Relaxed point defects in Sr2Ru3O8 (C2/m)

Each is one defect in a periodic cell, named by the atoms that it adds and removes. Nearby atoms may have rearranged, and its site needn't be the most stable one. Unless it was free, the lattice is the bulk crystal's, which may come from another functional.

One interstitial He atom (HeO32Ru12Sr8), relaxed in r2SCAN with the lattice free:
53
Lattice="3.8884 3.1935 4.9255 -3.9326 9.5347 -4.8611 4.1275 -19.0068 19.5557" pbc="T T T"
Ru -0.021 6.392 0.039
O -1.374 5.06 0.573
O -1.373 7.784 0.59
O 0.298 0.047 1.969
O 0.261 6.44 2.042
O 0.232 3.196 2.261
Ru -0.965 1.66 2.418
O 0.231 9.574 2.363
Ru -0.963 4.757 2.476
He 1.924 4.783 2.475
Sr 1.675 0.036 4.044
Sr 1.635 6.448 4.154
O -0.521 -1.333 4.332
O -0.551 1.403 4.337
O 2.523 4.577 5.448
O 2.534 1.843 5.45
Sr 0.35 -3.129 5.722
Sr 0.321 3.202 5.755
O 1.753 -6.325 7.435
Ru 2.946 -1.501 7.353
Ru 2.951 1.587 7.366
O 1.737 0.05 7.508
O 1.713 -3.164 7.811
O 1.695 3.196 7.825
O 3.384 -4.525 9.232
O 3.352 -1.769 9.272
Ru 2.031 -3.139 9.809
Ru 2.017 3.238 9.822
O 0.71 -4.498 10.369
O 0.681 -1.761 10.374
O 2.38 -9.464 11.756
O 2.353 -3.097 11.806
O 2.339 -6.305 12.132
O 2.311 0.048 12.123
Ru 1.122 -7.851 12.229
Ru 1.125 -4.755 12.288
Sr 3.742 -9.499 13.845
Sr 3.728 -3.103 13.876
O 1.534 -10.878 14.115
O 1.535 -8.153 14.134
O 4.628 -7.666 15.22
O 4.598 -4.91 15.26
Sr 2.418 -12.665 15.523
Sr 2.413 -6.348 15.478
Ru 5.03 -11.022 17.126
Ru 5.036 -7.935 17.138
O 3.86 -15.825 17.306
O 3.818 -9.474 17.268
O 3.794 -12.676 17.597
O 3.788 -6.342 17.589
O 5.457 -14.013 19.044
O 5.447 -11.278 19.042
Ru 4.07 -6.292 19.591
